Relaxed surfaces of ThCrSbO6 (P-31c)

Miller indices refer to the conventional cell with roughly a = 5.2 Å, c = 9.6 Å. A slab's termination, or an adsorbate's site, needn't be the most stable one. Unless it was free, the lattice is the bulk crystal's, which may come from another functional.

A (10-12) slab (8 Cr, 48 O, 8 Sb and 8 Th atoms), relaxed in r2SCAN+U:
72
Lattice="5.1841 0 0 0 13.4737 0 0 0 28.057" pbc="T T F"
O 1.54 3.091 7.847
O 4.113 9.855 7.887
O 0.791 0.31 8.165
O 3.45 7.073 8.214
Sb 0.105 2.074 8.595
O 4.228 3.783 8.64
Cr 2.684 8.786 8.566
O 1.658 10.586 8.703
Th 5.089 6 8.965
Th 2.546 12.662 9.04
O 3.519 1.353 9.068
O 0.901 8.105 9.179
Cr 2.593 3.132 9.486
Sb 5.174 9.868 9.482
O 1.89 4.947 9.931
O 4.464 11.714 9.958
O 0.953 2.236 10.338
O 3.524 8.987 10.281
O 4.32 6.002 11.113
O 1.725 12.747 11.135
O 3.392 3.313 11.348
O 0.741 10.047 11.334
Sb 2.644 5.119 11.734
Cr 0.033 11.859 11.769
O 4.289 0.143 12.11
O 1.735 6.858 12.091
Th 2.567 9.026 12.39
Th 5.172 2.314 12.464
O 1.029 4.403 12.643
O 3.58 11.141 12.631
Cr 0.057 6.124 12.882
Sb 2.639 12.865 12.915
O 1.876 1.178 13.3
O 4.464 7.92 13.281
O 3.607 5.167 13.476
O 1 11.924 13.514
O 1.592 9.019 14.543
O 4.17 2.302 14.581
O 0.716 6.291 14.757
O 3.312 13.022 14.776
Sb 5.137 8.078 15.142
Cr 2.535 1.345 15.175
O 1.564 3.067 15.415
O 4.197 9.802 15.426
Th 2.604 5.156 15.593
Th 0.025 11.917 15.667
O 3.488 7.327 15.947
O 0.857 0.611 15.966
Sb 5.132 2.35 16.323
Cr 2.56 9.084 16.288
O 4.384 4.156 16.709
O 1.851 10.896 16.723
O 3.457 1.467 16.944
O 0.868 8.196 16.922
O 1.64 5.234 17.719
O 4.253 11.956 17.776
O 0.702 2.522 18.127
O 3.312 9.229 18.099
Cr 5.183 4.338 18.571
Sb 2.603 11.075 18.575
O 1.691 12.838 18.878
O 4.257 6.117 18.989
Th 0.046 8.281 19.017
Th 2.687 1.469 19.092
O 3.549 3.686 19.417
O 0.935 10.357 19.354
Sb 2.487 5.395 19.462
Cr 5.093 12.157 19.491
O 4.326 0.396 19.844
O 1.801 7.16 19.892
O 1.052 4.379 20.211
O 3.664 11.088 20.17

A (10-13) slab (16 Cr, 96 O, 16 Sb and 16 Th atoms), relaxed in r2SCAN+U:
144
Lattice="10.3681 0 0 -2.592 16.8024 0 0 0 27.5137" pbc="T T F"
O 4.126 12.588 7.934
O -0.976 13.489 7.93
O 1.578 12.287 8.186
O 7.047 12.106 8.41
O 3.707 15.383 8.735
Cr 2.809 13.747 8.767
Cr 7.789 13.815 8.869
O -2.256 15.738 8.978
O 4.148 2.521 9.096
O 9.346 2.444 9.163
Th 2.51 10.613 9.213
O -0.262 10.619 9.279
Sb 5.409 12.221 9.34
Sb -0.044 12.576 9.318
O 4.676 10.316 9.403
O 1.027 14.291 9.659
Th -0.273 16.209 9.691
Th 5.38 16.257 9.67
O 6.836 1.619 9.782
O 1.66 1.691 9.845
O 6.026 14.069 9.789
O 8.477 5.142 9.893
Sb 7.865 3.306 10.02
Sb 2.73 3.39 10.033
O 3.454 5.188 10.008
O 3.439 12.688 10.279
O 1.57 8.957 10.436
O -1.581 13.206 10.452
O 0.954 4.026 10.621
O 6.69 8.833 10.558
Cr 5.169 2.087 10.704
O 6.117 3.893 10.718
O 4.383 0.258 10.816
Cr 0.031 2.213 10.79
O 9.61 0.437 11.007
O 0.994 11.739 11.022
Cr -0.03 9.966 11.118
Th -0.23 5.982 11.157
Th 5.169 5.985 11.224
O -0.94 8.155 11.166
Cr 5.21 9.792 11.238
O 5.95 11.65 11.194
O 4.151 8.046 11.283
O 3.582 2.895 11.709
O 8.768 2.994 11.723
O 4.314 15.782 11.789
O -0.924 15.862 11.829
O 3.379 10.409 11.98
Sb 7.768 8.711 12.134
O 8.674 10.508 12.089
O 1.736 6.789 12.229
O 7.111 6.784 12.246
Sb 2.479 8.624 12.181
Th 7.688 12.612 12.417
O 5.931 1.556 12.516
Th 2.618 12.627 12.46
Sb 2.616 16.507 12.514
O 0.817 1.657 12.612
O 1.703 14.74 12.584
O 6.924 14.854 12.594
Sb -2.559 16.631 12.669
O 0.859 9.477 12.922
O 6.098 9.467 13.02
O 9.36 5.485 13.19
O 4.23 5.552 13.244
O 4.602 13.435 13.531
Cr 0.035 15.305 13.498
Cr 5.253 15.361 13.511
O 3.613 0.241 13.594
O -0.727 13.425 13.588
O 8.764 0.325 13.675
Th 7.695 2.432 13.738
Th 2.671 2.385 13.777
O 1.603 4.492 13.84
O 6.753 4.576 13.922
O 8.501 8.194 13.928
Cr 2.522 6.258 14.005
Cr 7.739 6.315 14.017
O 3.172 8.184 13.986
O -1.586 16.135 14.325
O 3.544 16.067 14.272
O 1.676 12.153 14.497
O 6.916 12.142 14.595
Sb -0.035 4.988 14.845
O 9.549 3.159 14.903
O 0.85 6.765 14.921
O 6.071 6.88 14.932
O 4.435 3.261 15
Sb 5.158 5.112 15.003
Th 0.086 9.007 15.099
Th 5.156 8.992 15.056
Sb 5.296 12.996 15.335
O 0.662 14.836 15.27
O 6.039 14.83 15.287
O -0.899 11.112 15.428
Sb 0.006 12.908 15.382
O 4.395 11.21 15.536
O 3.46 5.837 15.727
O 8.698 5.757 15.687
O 1.598 1.823 15.793
O 6.784 1.922 15.807
O 3.624 13.574 16.233
O 1.823 9.97 16.322
Cr 2.565 11.828 16.278
Th 2.604 15.634 16.292
Cr 7.804 11.653 16.398
O -1.653 13.464 16.351
Th -2.363 15.638 16.358
O 0.756 4.38 16.508
O 6.78 9.881 16.494
Cr -0.034 2.604 16.725
O 5.984 4.559 16.7
O 4.249 0.924 16.798
Cr 5.197 2.73 16.812
O 9.412 0.791 16.895
O 1.085 12.788 16.958
O -1.014 8.412 17.064
O 6.205 12.662 17.081
O 4.335 8.932 17.237
Sb 7.636 1.427 17.482
Sb 2.501 1.512 17.496
O 4.32 16.431 17.507
O -0.702 16.478 17.624
O 8.706 3.126 17.67
O 3.531 3.198 17.734
O 1.748 7.551 17.726
Th 2.393 5.363 17.846
Th 8.049 5.411 17.824
O 6.746 7.328 17.857
O 3.098 11.304 18.114
Sb 7.817 9.042 18.198
Sb 2.365 9.4 18.176
O 8.037 11 18.237
Th 5.264 11.006 18.304
O 6.218 2.296 18.42
O 1.021 2.374 18.352
O -0.336 5.881 18.538
Cr -0.015 7.805 18.646
Cr 4.964 7.872 18.748
O 4.066 6.236 18.781
O 0.726 9.513 19.106
O 6.196 9.332 19.33
O 8.749 8.128 19.585
O 3.648 9.032 19.582

A (10-11) slab (12 Cr, 72 O, 12 Sb and 12 Th atoms), relaxed in r2SCAN+U with the first 46 atoms held:
108
Lattice="10.3681 0 0 2.592 11.0034 0 0 0 28.4889" pbc="T T F"
Th 5.184 0.922 11.898
Th 10.368 0.922 11.898
O 6.115 4.878 11.887
O 11.299 4.878 11.887
O 6.845 7.97 11.909
O 12.029 7.97 11.909
Cr 5.184 9.022 12.24
Cr 10.368 9.022 12.24
O 1.871 2.213 12.481
O 7.056 2.213 12.481
O 3.523 9.97 12.803
O 8.707 9.97 12.803
O 4.243 7.461 13.048
O 9.427 7.461 13.048
O 3.313 4.213 13.375
O 8.497 4.213 13.375
Sb 2.592 8.412 13.606
Sb 7.776 8.412 13.606
Th 5.184 5.508 13.948
Th 10.368 5.508 13.948
O 6.125 9.461 13.942
O 11.309 9.461 13.942
O 4.243 1.555 13.953
O 9.427 1.555 13.953
Sb 2.592 2.605 14.289
Sb 7.776 2.605 14.289
O 1.871 6.803 14.52
O 7.056 6.803 14.52
O 0.941 3.555 14.847
O 6.125 3.555 14.847
O 1.661 1.046 15.092
O 6.845 1.046 15.092
O 3.313 8.803 15.414
O 8.497 8.803 15.414
Cr 5.184 1.994 15.655
Cr 10.368 1.994 15.655
O 3.523 3.046 15.986
O 8.707 3.046 15.986
O 4.253 6.138 16.008
O 9.437 6.138 16.008
Th 5.184 10.094 15.997
Th 10.368 10.094 15.997
Cr 2.592 7.19 16.339
Cr 7.776 7.19 16.339
O 4.463 0.381 16.58
O 9.648 0.381 16.58
O 3.873 9.34 8.037
O 9.057 9.34 8.037
Cr 7.568 10.501 8.31
Cr 12.752 10.501 8.31
O 3.359 0.42 8.385
O 8.543 0.42 8.385
O 6.62 9.014 8.944
O 11.805 9.014 8.944
O 5.958 5.987 9.279
O 11.142 5.987 9.279
Sb 4.999 10.106 9.433
Sb 10.183 10.106 9.433
O 0.734 0.161 9.803
O 5.919 0.16 9.803
O 1.579 3.247 9.895
O 6.763 3.247 9.895
Th 2.545 7.294 9.893
Th 7.729 7.294 9.893
Sb 5.293 4.425 10.206
Sb 10.477 4.425 10.206
O 3.53 5.268 10.506
O 8.714 5.267 10.506
O 4.37 8.546 10.544
O 9.554 8.546 10.544
O 4.249 2.86 10.94
O 9.433 2.86 10.94
O 5.842 10.609 11.212
O 11.026 10.609 11.212
Cr 2.591 3.76 11.478
Cr 7.775 3.76 11.478
O 6.112 8.128 16.904
O 11.296 8.128 16.904
O 1.651 5.61 17.141
O 6.835 5.61 17.141
O 0.68 2.441 17.441
O 5.864 2.441 17.441
Sb 5.199 6.53 17.786
Sb 10.383 6.53 17.786
Th 2.627 3.694 17.95
Th 7.811 3.694 17.95
O 3.563 7.649 18.007
O 8.747 7.649 18.007
O 4.113 10.694 18.025
O 9.297 10.694 18.025
Sb 5.101 0.883 18.423
Sb 10.285 0.883 18.423
O 4.325 4.958 18.552
O 9.509 4.958 18.552
O 3.406 1.757 18.931
O 8.59 1.757 18.931
O 6.72 10.298 19.193
O 11.904 10.298 19.193
O 6.061 7.066 19.461
O 11.246 7.067 19.461
Cr 2.375 0.116 19.678
Cr 7.559 0.116 19.678
Th 2.594 8.463 19.83
Th 7.778 8.463 19.829
O 0.916 1.285 20.01
O 6.1 1.285 20.01
O 4.241 9.577 20.555
O 9.425 9.577 20.555
